Relaxed point defects in CdSnO3 (R-3)

Each is one defect in a periodic cell, named by the atoms that it adds and removes. Nearby atoms may have rearranged, and its site needn't be the most stable one. Unless it was free, the lattice is the bulk crystal's, which may come from another functional.

O in place of one Sn atom (Cd12O37Sn11, charge -1, atomic moments summing to 0.9 μB), loosely relaxed in r2SCAN:
60
Lattice="2.7379 7.9037 -5.0068 8.2138 1.5807 5.0068 8.2138 -1.5807 -5.0068" pbc="T T T"
Cd 10.923 6.319 -7.649
Cd 10.943 3.061 -7.057
O 9.881 4.788 -6.403
O 12.713 6.185 -6.302
O 9.797 1.362 -6.168
O 7.486 2.998 -6.155
O 7.132 6.142 -6.155
Sn 8.293 4.68 -5.29
Sn 13.663 4.826 -5.304
Sn 8.197 1.519 -4.808
Sn 5.528 6.321 -4.805
Sn 16.444 6.326 -4.797
O 10.854 6.073 -4.284
O 9.311 0.086 -3.859
O 6.37 1.373 -3.908
O 11.855 1.36 -3.856
O 8.876 3.216 -3.868
O 11.733 5.014 -3.857
O 3.714 6.086 -3.884
O 14.602 6.053 -3.864
O 6.297 7.996 -3.907
O 17.116 8.006 -3.861
O 14.187 3.363 -3.848
O 6.749 4.952 -3.83
O 9.507 5.91 -3.795
O 11.631 8.218 -3.68
Cd 5.53 3.209 -2.995
Cd 8.307 7.893 -2.96
Cd 13.661 7.869 -3.015
Cd 10.872 3.105 -2.93
Cd 5.416 0.038 -2.005
Cd 10.961 0.025 -2.018
Cd 13.673 4.713 -1.983
Cd 8.229 4.692 -1.943
O 7.421 0.047 -1.279
O 15.436 1.821 -1.177
O 4.475 1.901 -1.18
O 12.535 2.987 -1.16
O 4.78 4.677 -1.176
O 10.298 4.656 -1.159
O 7.324 6.56 -1.157
O 9.847 7.76 -1.163
O 2.101 -0.118 -1.145
O 13.004 -0.109 -1.144
O 9.98 1.834 -1.123
O 7.071 3.047 -1.112
O 12.79 6.537 -1.145
Sn 8.155 1.494 -0.181
Sn 2.727 1.562 -0.172
Sn 13.661 1.566 -0.174
Sn 10.978 6.347 -0.194
Sn 5.433 3.194 0.178
Sn 10.91 3.165 0.213
O 9.089 3.001 1.112
O 11.675 4.841 1.136
O 9.301 6.404 1.081
O 12.033 1.733 1.165
O 6.517 1.775 1.161
Cd 8.112 4.768 2.01
Cd 8.245 1.633 3.032

O in place of one Sn atom (Cd12O37Sn11, charge -3, atomic moments summing to 0.9 μB), loosely relaxed in r2SCAN:
60
Lattice="2.7379 7.9037 -5.0068 8.2138 1.5807 5.0068 8.2138 -1.5807 -5.0068" pbc="T T T"
Cd 10.926 6.362 -7.627
Cd 10.978 3.164 -7.046
O 9.82 4.839 -6.434
O 12.751 6.178 -6.345
O 9.839 1.42 -6.18
O 7.537 3.054 -6.158
O 7.067 6.157 -6.189
Sn 13.684 4.853 -5.275
Sn 8.297 4.793 -5.186
Sn 8.204 1.556 -4.839
Sn 5.479 6.345 -4.828
Sn 16.463 6.36 -4.83
O 11.563 4.483 -4.414
O 9.315 0.121 -3.886
O 6.373 1.377 -3.943
O 11.87 1.388 -3.873
O 6.5 4.831 -3.945
O 3.658 6.135 -3.904
O 14.677 6.105 -3.856
O 6.252 8.026 -3.919
O 17.145 8.04 -3.894
O 8.83 3.189 -3.842
O 14.227 3.39 -3.842
O 9 5.952 -3.726
O 11.594 8.238 -3.705
O 12.104 5.435 -3.57
Cd 8.372 7.864 -3.086
Cd 13.589 7.871 -3.072
Cd 5.515 3.156 -2.968
Cd 10.79 3.072 -2.861
Cd 5.404 -0.009 -2.004
Cd 11 0.007 -2.05
Cd 8.199 4.772 -2.033
Cd 13.731 4.758 -1.912
O 7.425 0.165 -1.381
O 2.089 -0.069 -1.167
O 13.032 -0.067 -1.178
O 4.505 1.9 -1.178
O 15.454 1.853 -1.204
O 12.55 3.019 -1.159
O 4.855 4.681 -1.217
O 12.747 6.584 -1.172
O 9.853 7.789 -1.157
O 10.025 1.814 -1.088
O 7.128 3.094 -1.088
O 10.299 4.648 -1.149
O 7.316 6.594 -1.124
Sn 8.176 1.509 -0.158
Sn 2.736 1.594 -0.184
Sn 13.675 1.591 -0.192
Sn 10.963 6.354 -0.216
Sn 5.457 3.238 0.167
Sn 10.921 3.191 0.232
O 9.107 3.071 1.113
O 11.664 4.869 1.147
O 9.317 6.441 1.071
O 6.512 1.836 1.167
O 12.05 1.75 1.163
Cd 8.143 4.826 2.001
Cd 8.239 1.636 2.989

O in place of one Sn atom (Cd12O37Sn11, charge -5, atomic moments summing to 0.9 μB), loosely relaxed in r2SCAN:
60
Lattice="2.7379 7.9037 -5.0068 8.2138 1.5807 5.0068 8.2138 -1.5807 -5.0068" pbc="T T T"
Cd 10.875 6.336 -7.498
Cd 11.063 3.224 -6.966
O 12.732 6.251 -6.343
O 9.864 1.496 -6.073
O 7.15 6.2 -6.032
O 7.455 3.109 -5.915
O 10.029 4.871 -5.926
Sn 13.634 4.956 -5.158
Sn 8.285 4.814 -4.98
Sn 5.493 6.384 -4.755
Sn 8.218 1.594 -4.706
Sn 16.529 6.285 -4.72
O 3.661 6.096 -3.862
O 6.281 8.081 -3.873
O 9.334 0.131 -3.822
O 6.403 1.371 -3.793
O 11.905 1.461 -3.808
O 14.517 3.335 -3.839
O 6.485 4.91 -3.791
O 14.72 6.2 -3.805
O 17.195 8.059 -3.797
O 8.85 3.2 -3.673
O 12.325 4.97 -3.669
O 11.565 8.223 -3.622
O 9.007 5.943 -3.49
Cd 10.951 3.448 -3.236
O 17.407 5.491 -2.97
Cd 13.568 7.869 -3.033
Cd 5.52 3.192 -2.912
Cd 16.534 3.305 -2.885
Cd 8.373 7.895 -2.946
Cd 11.083 0.067 -1.982
Cd 13.745 4.724 -1.979
Cd 5.373 0.046 -1.937
Cd 8.268 4.856 -1.709
O 7.388 0.142 -1.254
O 10.599 4.566 -1.309
O 7.165 6.78 -1.177
O 13.122 -0.06 -1.098
O 2.134 -0.018 -1.103
O 10.03 1.781 -1.067
O 15.534 1.883 -1.09
O 4.519 1.968 -1.113
O 12.685 2.953 -1.073
O 7.143 3.077 -1.065
O 4.836 4.741 -1.07
O 12.827 6.633 -1.128
O 9.954 7.885 -1.025
Sn 11.023 6.304 -0.259
Sn 8.216 1.505 -0.103
Sn 13.749 1.569 -0.087
Sn 2.761 1.653 -0.103
Sn 10.985 3.156 0.153
O 9.085 5.83 0.243
Sn 5.532 3.287 0.254
O 9.195 3.044 1.132
O 12.062 1.739 1.227
O 6.536 1.825 1.221
O 11.663 4.86 1.164
Cd 8.281 1.696 3.032

Cd in place of one O atom (Cd13O35Sn12, charge +2), loosely relaxed in r2SCAN:
60
Lattice="2.7379 7.9037 -5.0068 8.2138 1.5807 5.0068 8.2138 -1.5807 -5.0068" pbc="T T T"
Cd 11.097 6.476 -8.059
Cd 9.092 4.711 -7.285
O 9.826 1.479 -6.182
O 12.509 6.139 -6.173
O 7.477 3.132 -6.098
O 7.104 6.188 -6.069
Sn 13.681 4.743 -5.194
Sn 16.38 6.326 -5.074
Sn 8.068 4.75 -4.887
Sn 8.213 1.606 -4.827
Sn 5.394 6.365 -4.808
Sn 11.012 6.378 -4.74
O 9.377 0.257 -3.855
O 11.907 1.358 -3.872
O 12.043 4.867 -3.869
O 3.583 6.089 -3.865
O 14.668 6.11 -3.925
O 17.146 7.89 -3.911
O 6.455 1.268 -3.823
O 14.396 3.283 -3.848
O 9.229 6.056 -3.829
O 6.101 8.032 -3.847
O 11.685 8.034 -3.844
O 8.823 3.238 -3.732
O 6.461 4.97 -3.716
Cd 8.187 7.906 -3.146
Cd 5.525 3.089 -2.986
Cd 10.933 3.134 -2.965
Cd 13.728 7.911 -2.963
Cd 5.457 0.031 -1.982
Cd 10.973 0.002 -2.017
Cd 2.957 4.568 -2.042
Cd 13.664 4.737 -2.029
Cd 8.209 4.732 -1.808
O 13.041 -0.028 -1.253
O 7.181 6.598 -1.294
O 9.832 7.689 -1.279
O 4.528 1.861 -1.163
O 7.098 2.974 -1.151
O 10.286 4.617 -1.154
O 12.75 6.589 -1.159
O 7.524 -0.162 -1.132
O 2.025 -0.062 -1.145
O 10.035 1.803 -1.143
O 15.505 1.839 -1.144
O 12.591 3.016 -1.135
O 4.878 4.636 -1.134
Sn 2.743 1.619 -0.207
Sn 8.238 1.578 -0.204
Sn 13.706 1.593 -0.192
Sn 10.944 6.312 -0.239
Sn 10.98 3.143 0.202
Sn 5.497 3.162 0.221
O 9.205 6.446 1.019
O 6.617 1.72 1.144
O 9.18 2.907 1.135
O 11.663 4.852 1.128
O 12.11 1.718 1.172
Cd 8.211 4.67 2.019
Cd 8.197 1.573 2.976

Cd in place of one O atom (Cd13O35Sn12, charge +4), loosely relaxed in r2SCAN:
60
Lattice="2.7379 7.9037 -5.0068 8.2138 1.5807 5.0068 8.2138 -1.5807 -5.0068" pbc="T T T"
Cd 11.039 6.447 -8.027
Cd 8.223 4.717 -7.459
O 9.852 1.54 -6.155
O 12.497 6.096 -6.172
O 7.517 3.219 -5.993
O 7.271 6.128 -5.977
Sn 13.715 4.737 -5.193
Sn 16.47 6.338 -5.184
Sn 8.258 1.575 -4.785
Sn 5.384 6.391 -4.756
Sn 11.117 6.42 -4.666
Sn 7.992 4.713 -4.634
O 14.724 6.18 -3.964
O 9.399 0.194 -3.857
O 9.314 5.999 -3.883
O 17.184 7.869 -3.892
O 6.489 1.277 -3.807
O 11.918 1.341 -3.832
O 14.45 3.312 -3.832
O 12.114 4.893 -3.815
O 3.57 6.091 -3.836
O 6.158 8.028 -3.848
O 11.7 8.091 -3.805
O 8.869 3.2 -3.672
O 6.365 5.01 -3.586
Cd 8.245 7.893 -3.223
Cd 13.708 7.978 -2.952
Cd 5.5 3.064 -2.931
Cd 10.984 3.129 -2.945
Cd 2.932 4.586 -2.13
Cd 11.001 -0.015 -2.016
Cd 5.494 0.081 -1.951
Cd 13.634 4.694 -1.983
Cd 8.253 4.708 -1.594
O 13.106 -0.004 -1.285
O 7.212 6.591 -1.305
O 9.912 7.653 -1.328
O 10.346 4.616 -1.157
O 7.54 -0.216 -1.097
O 2.086 -0.07 -1.147
O 10.052 1.782 -1.13
O 4.549 1.867 -1.128
O 15.536 1.878 -1.137
O 7.082 2.971 -1.143
O 12.609 2.988 -1.119
O 4.802 4.641 -1.065
O 12.83 6.609 -1.134
Sn 2.766 1.63 -0.196
Sn 8.246 1.582 -0.212
Sn 13.743 1.594 -0.172
Sn 11 6.304 -0.234
Sn 11.009 3.118 0.213
Sn 5.501 3.175 0.267
O 9.206 2.91 1.126
O 11.688 4.839 1.117
O 9.25 6.491 1.08
O 6.65 1.731 1.155
O 12.163 1.717 1.206
Cd 8.265 4.644 2.022
Cd 8.224 1.611 2.993

Cd in place of one O atom (Cd13O35Sn12, charge +3, atomic moments summing to 0.6 μB), loosely relaxed in r2SCAN:
60
Lattice="2.7379 7.9037 -5.0068 8.2138 1.5807 5.0068 8.2138 -1.5807 -5.0068" pbc="T T T"
Cd 11.042 6.425 -8.002
Cd 8.493 4.711 -7.391
O 9.842 1.526 -6.15
O 12.528 6.119 -6.144
O 7.486 3.173 -6.015
O 7.213 6.157 -6.015
Sn 13.721 4.739 -5.166
Sn 16.459 6.333 -5.163
Sn 8.239 1.58 -4.783
Sn 5.406 6.379 -4.775
Sn 8.063 4.727 -4.735
Sn 11.08 6.399 -4.683
O 9.377 0.19 -3.854
O 14.785 6.132 -3.886
O 17.194 7.887 -3.935
O 6.464 1.286 -3.807
O 11.909 1.348 -3.841
O 14.438 3.289 -3.83
O 12.114 4.899 -3.806
O 9.292 6.029 -3.82
O 3.592 6.089 -3.845
O 6.137 8.033 -3.844
O 11.709 8.066 -3.817
O 8.863 3.207 -3.679
O 6.438 4.997 -3.637
Cd 8.221 7.906 -3.204
Cd 13.732 7.929 -2.954
Cd 5.491 3.102 -2.941
Cd 10.978 3.138 -2.942
Cd 2.886 4.671 -2.068
Cd 10.982 -0.007 -2.02
Cd 5.484 0.076 -1.966
Cd 13.66 4.705 -1.984
Cd 8.246 4.717 -1.677
O 13.077 -0.015 -1.279
O 7.199 6.595 -1.297
O 9.902 7.661 -1.321
O 2.078 -0.07 -1.151
O 7.535 -0.197 -1.097
O 10.05 1.792 -1.123
O 4.543 1.865 -1.133
O 15.526 1.865 -1.137
O 7.089 2.975 -1.14
O 12.603 3 -1.115
O 10.335 4.609 -1.149
O 4.814 4.652 -1.079
O 12.81 6.595 -1.132
Sn 2.753 1.629 -0.199
Sn 8.247 1.582 -0.201
Sn 13.731 1.592 -0.18
Sn 10.989 6.3 -0.227
Sn 11.002 3.129 0.227
Sn 5.494 3.171 0.249
O 9.241 6.452 1.023
O 9.199 2.904 1.141
O 6.641 1.732 1.155
O 12.145 1.707 1.197
O 11.661 4.849 1.155
Cd 8.257 4.652 2.031
Cd 8.227 1.597 2.995

Cd in place of one Sn atom (Cd13O36Sn11, charge -2), relaxed in r2SCAN:
60
Lattice="2.7379 7.9037 -5.0068 8.2138 1.5807 5.0068 8.2138 -1.5807 -5.0068" pbc="T T T"
Cd 10.951 6.322 -7.81
Cd 10.947 3.185 -7.014
O 9.847 1.424 -6.157
O 9.9 4.923 -6.241
O 12.677 6.127 -6.24
O 7.07 6.172 -6.176
O 7.502 3.036 -6.15
Sn 8.202 4.74 -5.195
Sn 13.682 4.75 -5.19
Sn 8.213 1.559 -4.816
Sn 5.458 6.325 -4.826
Sn 16.44 6.329 -4.823
Cd 10.941 6.322 -4.64
O 9.321 0.126 -3.863
O 6.414 1.338 -3.871
O 11.907 1.319 -3.85
O 8.887 3.22 -3.859
O 14.456 3.231 -3.902
O 6.493 4.825 -3.92
O 3.658 6.103 -3.872
O 6.176 7.993 -3.875
O 17.133 8.005 -3.865
O 12.218 4.751 -3.759
O 8.941 6.002 -3.76
O 14.67 6.094 -3.846
O 11.693 8.213 -3.776
Cd 5.46 3.135 -2.976
Cd 10.941 3.162 -3.014
Cd 8.226 7.906 -2.998
Cd 13.697 7.902 -3.006
Cd 5.485 -0.013 -1.991
Cd 10.949 -0.017 -2.001
Cd 8.202 4.745 -2.016
Cd 13.687 4.744 -2.023
O 2.059 -0.078 -1.151
O 13.017 -0.086 -1.157
O 7.521 0.016 -1.243
O 4.523 1.831 -1.158
O 10.036 1.849 -1.178
O 15.488 1.812 -1.155
O 7.106 3.023 -1.169
O 4.789 4.631 -1.159
O 10.294 4.662 -1.171
O 12.724 6.589 -1.17
O 9.841 7.765 -1.16
O 12.598 3.001 -1.139
O 7.283 6.569 -1.128
Sn 2.74 1.578 -0.175
Sn 8.226 1.576 -0.204
Sn 13.698 1.577 -0.175
Sn 10.95 6.337 -0.195
Sn 5.486 3.17 0.177
Sn 10.959 3.176 0.17
O 6.569 1.741 1.137
O 9.152 3.014 1.084
O 11.633 4.851 1.15
O 9.33 6.472 1.131
O 12.071 1.754 1.162
Cd 8.228 4.771 2.033
Cd 8.229 1.596 2.963

Cd in place of one Sn atom (Cd13O36Sn11, charge -1, atomic moments summing to 0.9 μB), loosely relaxed in r2SCAN:
60
Lattice="2.7379 7.9037 -5.0068 8.2138 1.5807 5.0068 8.2138 -1.5807 -5.0068" pbc="T T T"
Cd 10.942 6.333 -7.877
Cd 10.956 3.169 -7.023
O 9.843 1.431 -6.154
O 7.501 3.041 -6.157
O 9.919 4.935 -6.231
O 12.649 6.139 -6.207
O 7.08 6.173 -6.165
Sn 8.192 4.73 -5.206
Sn 13.697 4.732 -5.178
Sn 8.211 1.563 -4.814
Sn 5.462 6.331 -4.821
Sn 16.44 6.328 -4.821
Cd 10.944 6.316 -4.724
O 9.327 0.136 -3.857
O 6.413 1.34 -3.869
O 11.903 1.325 -3.853
O 8.885 3.237 -3.862
O 14.439 3.232 -3.881
O 6.539 4.863 -3.881
O 3.665 6.1 -3.862
O 14.662 6.085 -3.85
O 6.165 7.999 -3.854
O 17.123 8.004 -3.861
O 12.193 4.772 -3.775
O 9.002 6.02 -3.787
O 11.673 8.168 -3.79
Cd 5.469 3.145 -2.977
Cd 10.938 3.159 -3.005
Cd 8.224 7.921 -2.993
Cd 13.695 7.898 -3.001
Cd 5.473 -0.005 -2.005
Cd 10.951 0.004 -2.009
Cd 8.21 4.745 -2.013
Cd 13.68 4.738 -2.023
O 13.009 -0.092 -1.155
O 7.52 0.003 -1.245
O 4.524 1.834 -1.156
O 10.026 1.846 -1.173
O 15.491 1.811 -1.151
O 7.107 3.03 -1.163
O 4.792 4.637 -1.156
O 10.283 4.658 -1.163
O 12.737 6.581 -1.154
O 9.838 7.76 -1.161
O 2.061 -0.082 -1.149
O 12.591 3.001 -1.143
O 7.276 6.571 -1.141
Sn 2.739 1.581 -0.18
Sn 8.22 1.58 -0.206
Sn 13.696 1.577 -0.181
Sn 10.95 6.333 -0.193
Sn 5.483 3.166 0.182
Sn 10.958 3.171 0.176
O 6.575 1.739 1.137
O 9.156 2.977 1.109
O 11.641 4.848 1.148
O 9.33 6.472 1.14
O 12.068 1.744 1.158
Cd 8.232 4.756 2.034
Cd 8.227 1.588 2.97

Sn in place of one O atom (Cd12O35Sn13, charge +2), loosely relaxed in r2SCAN:
60
Lattice="2.7379 7.9037 -5.0068 8.2138 1.5807 5.0068 8.2138 -1.5807 -5.0068" pbc="T T T"
Cd 11.145 6.529 -8.031
Sn 9.254 4.458 -7.259
O 9.829 1.41 -6.183
O 7.549 3.118 -6.205
O 12.51 6.129 -6.144
O 6.999 6.317 -6.028
Sn 13.7 4.732 -5.188
Sn 16.341 6.358 -5.052
Sn 7.999 4.855 -4.925
Sn 8.255 1.625 -4.834
Sn 5.34 6.403 -4.79
Sn 11.065 6.393 -4.663
O 11.942 1.376 -3.86
O 12.043 4.818 -3.874
O 14.615 6.143 -3.941
O 3.534 6.158 -3.92
O 9.409 0.315 -3.802
O 6.503 1.251 -3.813
O 8.805 3.302 -3.797
O 14.421 3.281 -3.822
O 9.259 6.068 -3.827
O 11.728 8.047 -3.8
O 6.084 8.054 -3.793
O 6.419 4.98 -3.718
O 17.158 7.681 -3.646
Cd 8.185 7.895 -3.139
Cd 5.555 3.066 -2.983
Cd 10.895 3.127 -2.95
Cd 13.765 7.968 -2.915
Cd 13.679 4.785 -2.052
Cd 11.01 0.001 -1.996
Cd 5.486 0.019 -1.949
Cd 3.124 4.518 -1.911
Cd 8.167 4.737 -1.827
O 7.179 6.64 -1.306
O 13.082 0.036 -1.186
O 5.061 4.597 -1.151
O 12.726 6.589 -1.155
O 9.8 7.685 -1.222
O 7.554 -0.202 -1.095
O 2.001 -0.019 -1.129
O 10.078 1.801 -1.127
O 15.516 1.816 -1.104
O 4.561 1.861 -1.138
O 7.152 2.928 -1.137
O 12.589 3.091 -1.134
O 10.236 4.633 -1.113
Sn 2.765 1.621 -0.182
Sn 8.283 1.553 -0.187
Sn 13.707 1.687 -0.209
Sn 10.939 6.315 -0.213
Sn 10.986 3.167 0.219
Sn 5.551 3.142 0.252
O 9.069 6.444 1.052
O 6.654 1.695 1.178
O 12.164 1.75 1.175
O 9.216 2.865 1.16
O 11.659 4.871 1.152
Cd 8.213 4.567 2.034
Cd 8.196 1.536 3.017

Sn in place of one O atom (Cd12O35Sn13, charge +4), loosely relaxed in r2SCAN:
60
Lattice="2.7379 7.9037 -5.0068 8.2138 1.5807 5.0068 8.2138 -1.5807 -5.0068" pbc="T T T"
Cd 11.069 6.44 -7.987
Sn 8.512 4.698 -7.436
O 9.824 1.518 -6.171
O 7.499 3.212 -6.084
O 7.254 6.082 -6.096
O 12.567 6.135 -6.104
Sn 13.702 4.706 -5.155
Sn 16.457 6.343 -5.235
Sn 8.241 1.569 -4.799
Sn 5.38 6.38 -4.775
Sn 8.054 4.719 -4.713
Sn 11.096 6.414 -4.673
O 9.384 0.188 -3.864
O 11.9 1.352 -3.853
O 17.18 7.831 -3.898
O 6.153 8.023 -3.868
O 6.469 1.294 -3.817
O 14.431 3.294 -3.824
O 12.133 4.917 -3.787
O 9.301 6.018 -3.845
O 3.571 6.094 -3.842
O 11.711 8.079 -3.814
O 8.868 3.196 -3.714
O 14.97 6.157 -3.704
O 6.425 5.01 -3.643
Cd 8.233 7.902 -3.269
Cd 13.716 7.952 -2.95
Cd 5.475 3.103 -2.943
Cd 10.971 3.137 -2.932
Cd 10.981 0.009 -2.044
Cd 5.494 0.097 -1.954
Cd 2.884 4.683 -2.036
Cd 13.632 4.7 -1.954
Cd 8.232 4.722 -1.649
O 13.068 0.009 -1.281
O 7.153 6.6 -1.276
O 9.901 7.638 -1.345
O 2.081 -0.077 -1.158
O 7.545 -0.204 -1.099
O 10.052 1.8 -1.127
O 4.542 1.864 -1.136
O 15.512 1.851 -1.129
O 7.083 2.975 -1.146
O 12.588 3.003 -1.108
O 4.811 4.637 -1.081
O 10.318 4.618 -1.137
O 12.804 6.6 -1.127
Sn 2.749 1.63 -0.216
Sn 8.251 1.586 -0.214
Sn 13.718 1.606 -0.17
Sn 10.988 6.299 -0.217
Sn 10.997 3.131 0.238
Sn 5.49 3.162 0.251
O 9.182 6.486 1.036
O 9.198 2.892 1.142
O 6.647 1.734 1.152
O 12.154 1.712 1.211
O 11.637 4.858 1.168
Cd 8.245 4.61 2.022
Cd 8.227 1.59 2.992

Sn in place of one O atom (Cd12O35Sn13, charge +6), loosely relaxed in r2SCAN:
60
Lattice="2.7379 7.9037 -5.0068 8.2138 1.5807 5.0068 8.2138 -1.5807 -5.0068" pbc="T T T"
Cd 11.019 6.438 -7.986
O 9.816 1.489 -6.179
O 7.607 3.317 -6.181
O 7.526 6.02 -6.184
O 12.523 6.122 -6.167
Sn 16.487 6.351 -5.323
Sn 13.68 4.716 -5.225
Sn 8.269 1.512 -4.793
Sn 8.033 4.704 -4.652
Sn 5.301 6.403 -4.691
Sn 11.115 6.419 -4.676
O 9.398 0.136 -3.867
O 6.474 1.298 -3.854
O 11.9 1.337 -3.852
O 9.321 5.984 -3.864
O 14.73 6.242 -3.926
O 6.184 8.007 -3.875
O 14.428 3.338 -3.848
O 12.1 4.879 -3.839
O 17.319 5.008 -3.793
O 3.501 6.065 -3.82
O 17.112 7.753 -3.799
O 11.65 8.095 -3.808
O 8.843 3.153 -3.735
O 6.382 5.024 -3.666
Cd 8.271 7.896 -3.349
Cd 10.946 3.114 -2.964
Cd 13.621 8.088 -2.955
Cd 5.489 3.091 -2.947
Sn 16.242 6.285 -2.611
Cd 2.903 4.537 -2.102
Cd 10.993 0.002 -2.037
Cd 5.528 0.154 -1.987
Cd 13.549 4.67 -2.011
Cd 8.222 4.702 -1.595
O 13.115 0.038 -1.31
O 7.178 6.593 -1.313
O 9.958 7.623 -1.33
O 7.063 2.965 -1.167
O 10.307 4.634 -1.15
O 7.535 -0.223 -1.107
O 2.08 -0.1 -1.132
O 10.036 1.794 -1.147
O 4.534 1.875 -1.149
O 15.503 1.866 -1.138
O 12.558 2.999 -1.143
O 4.808 4.628 -1.117
O 12.887 6.617 -1.126
Sn 11.045 6.283 -0.263
Sn 2.768 1.617 -0.211
Sn 8.234 1.583 -0.234
Sn 13.699 1.637 -0.201
Sn 10.978 3.123 0.203
Sn 5.483 3.181 0.25
O 6.646 1.757 1.146
O 9.199 2.886 1.13
O 11.657 4.848 1.111
O 12.164 1.732 1.196
Cd 8.229 4.585 2.003
Cd 8.21 1.624 2.974

Sn in place of one O atom (Cd12O35Sn13, charge -2), loosely relaxed in r2SCAN:
60
Lattice="2.7379 7.9037 -5.0068 8.2138 1.5807 5.0068 8.2138 -1.5807 -5.0068" pbc="T T T"
Cd 11.131 6.5 -8.055
Sn 9.733 4.691 -6.813
O 9.762 1.376 -6.136
O 7.002 6.266 -6.086
O 12.693 6.305 -6.068
O 7.183 2.992 -5.829
Sn 13.708 4.812 -5.165
Sn 8.017 4.742 -4.923
Sn 16.462 6.301 -4.894
Sn 5.394 6.395 -4.856
Sn 10.881 6.3 -4.821
Sn 8.169 1.575 -4.75
O 3.632 6.096 -3.987
O 11.914 1.4 -3.876
O 17.13 7.978 -3.946
O 6.109 8.056 -3.856
O 9.41 0.278 -3.791
O 6.417 1.186 -3.752
O 14.432 3.3 -3.812
O 12.128 4.907 -3.796
O 14.721 6.083 -3.83
O 11.604 7.98 -3.84
O 6.42 5.012 -3.726
O 8.725 3.197 -3.622
O 9.088 6.064 -3.617
Cd 10.872 3.204 -3.08
Cd 5.687 3.088 -2.993
Cd 8.181 7.941 -3.033
Cd 13.677 7.863 -3.011
Cd 3.099 4.264 -2.095
Cd 5.455 -0.036 -1.991
Cd 11.025 0.074 -1.989
Cd 13.61 4.697 -2.029
Cd 8.264 4.832 -1.771
O 13.063 -0.098 -1.235
O 2.01 -0.009 -1.163
O 4.537 1.909 -1.172
O 12.574 2.914 -1.181
O 10.401 4.588 -1.239
O 12.75 6.597 -1.236
O 7.207 6.661 -1.227
O 9.874 7.761 -1.213
O 7.479 0.023 -1.125
O 10.008 1.833 -1.147
O 15.505 1.816 -1.119
O 7.148 3.06 -1.091
O 4.974 4.674 -1.124
Sn 10.978 6.306 -0.285
Sn 2.758 1.614 -0.181
Sn 8.237 1.599 -0.159
Sn 13.695 1.551 -0.203
Sn 10.983 3.125 0.157
Sn 5.53 3.216 0.235
O 9.187 6.175 0.739
O 11.801 4.795 1.029
O 9.196 2.941 1.149
O 12.05 1.69 1.154
O 6.599 1.773 1.194
Cd 8.229 4.757 2.116
Cd 8.205 1.594 2.982

Sn in place of one O atom (Cd12O35Sn13, charge +5, atomic moments summing to 0.7 μB), loosely relaxed in r2SCAN:
60
Lattice="2.7379 7.9037 -5.0068 8.2138 1.5807 5.0068 8.2138 -1.5807 -5.0068" pbc="T T T"
Cd 11.053 6.429 -7.965
Sn 8.279 4.707 -7.504
O 9.825 1.504 -6.165
O 7.367 6.047 -6.15
O 7.549 3.264 -6.132
O 12.559 6.136 -6.118
Sn 16.472 6.345 -5.269
Sn 13.698 4.714 -5.173
Sn 8.263 1.54 -4.787
Sn 8.067 4.713 -4.68
Sn 5.357 6.384 -4.735
Sn 11.108 6.416 -4.666
O 9.395 0.155 -3.86
O 6.176 8.01 -3.87
O 6.478 1.305 -3.832
O 11.904 1.341 -3.841
O 14.434 3.314 -3.824
O 12.123 4.903 -3.799
O 9.315 6.011 -3.842
O 3.553 6.082 -3.819
O 14.871 6.188 -3.791
O 17.155 7.794 -3.836
O 11.686 8.087 -3.801
O 8.864 3.173 -3.714
O 6.421 5.013 -3.655
Cd 8.256 7.906 -3.297
Cd 13.677 8.016 -2.95
Cd 5.488 3.104 -2.934
Cd 10.969 3.128 -2.936
Cd 2.892 4.616 -2.06
Cd 10.992 0.009 -2.035
Cd 5.52 0.132 -1.964
Cd 13.598 4.692 -1.967
Cd 8.232 4.712 -1.615
O 13.096 0.025 -1.283
O 7.169 6.595 -1.284
O 9.93 7.631 -1.326
O 7.544 -0.212 -1.095
O 2.094 -0.092 -1.143
O 10.052 1.8 -1.126
O 4.545 1.873 -1.134
O 15.515 1.855 -1.122
O 7.078 2.97 -1.146
O 12.579 3.004 -1.116
O 4.813 4.637 -1.085
O 10.314 4.629 -1.126
O 12.839 6.608 -1.116
Sn 2.766 1.621 -0.207
Sn 8.249 1.584 -0.214
Sn 13.714 1.625 -0.177
Sn 11.014 6.295 -0.217
Sn 10.996 3.13 0.233
Sn 5.491 3.172 0.262
O 9.207 2.886 1.147
O 9.163 6.534 1.131
O 6.655 1.749 1.161
O 12.168 1.724 1.213
O 11.651 4.855 1.156
Cd 8.241 4.592 2.02
Cd 8.229 1.603 2.995

Sn in place of one Cd atom (Cd11O36Sn13, charge +2), relaxed in r2SCAN:
60
Lattice="2.7379 7.9037 -5.0068 8.2138 1.5807 5.0068 8.2138 -1.5807 -5.0068" pbc="T T T"
Sn 10.96 6.316 -7.852
Cd 10.922 3.057 -6.993
O 10.054 5.053 -6.301
O 12.507 6.168 -6.299
O 7.544 3.062 -6.187
O 7.1 6.177 -6.181
O 9.828 1.373 -6.072
Sn 8.204 4.74 -5.241
Sn 13.699 4.727 -5.236
Sn 8.204 1.578 -4.811
Sn 5.474 6.332 -4.806
Sn 10.959 6.318 -4.778
Sn 16.445 6.315 -4.802
O 8.935 3.265 -3.908
O 14.357 3.254 -3.875
O 6.587 4.9 -3.868
O 12.085 4.897 -3.902
O 9.156 6.055 -3.919
O 14.613 6.107 -3.901
O 11.64 8.003 -3.909
O 9.192 -0.031 -3.806
O 6.433 1.335 -3.831
O 11.868 1.3 -3.826
O 3.591 6.272 -3.813
O 6.16 7.992 -3.822
O 17.34 7.976 -3.806
Cd 5.477 3.174 -2.995
Cd 10.972 3.169 -2.976
Cd 8.229 7.878 -2.981
Cd 13.683 7.925 -2.979
Cd 5.426 0.046 -1.994
Cd 11.051 0.023 -1.969
Cd 8.21 4.728 -2.035
Cd 13.692 4.77 -2.03
O 7.583 -0.172 -1.29
O 10.027 1.816 -1.162
O 15.487 1.841 -1.159
O 7.093 2.995 -1.174
O 4.772 4.64 -1.166
O 10.26 4.637 -1.157
O 7.275 6.582 -1.17
O 9.835 7.745 -1.161
O 2.057 -0.111 -1.148
O 13.067 -0.078 -1.067
O 4.506 1.846 -1.147
O 12.586 3.041 -1.14
O 12.724 6.581 -1.077
Sn 2.744 1.538 -0.16
Sn 8.226 1.59 -0.225
Sn 13.715 1.625 -0.181
Sn 10.915 6.317 -0.188
Sn 5.464 3.147 0.191
Sn 10.962 3.167 0.197
O 6.588 1.679 1.1
O 9.165 2.901 1.146
O 12.104 1.725 1.156
O 11.623 4.878 1.167
O 9.322 6.466 1.174
Cd 8.187 4.716 2.002
Cd 8.208 1.585 2.981
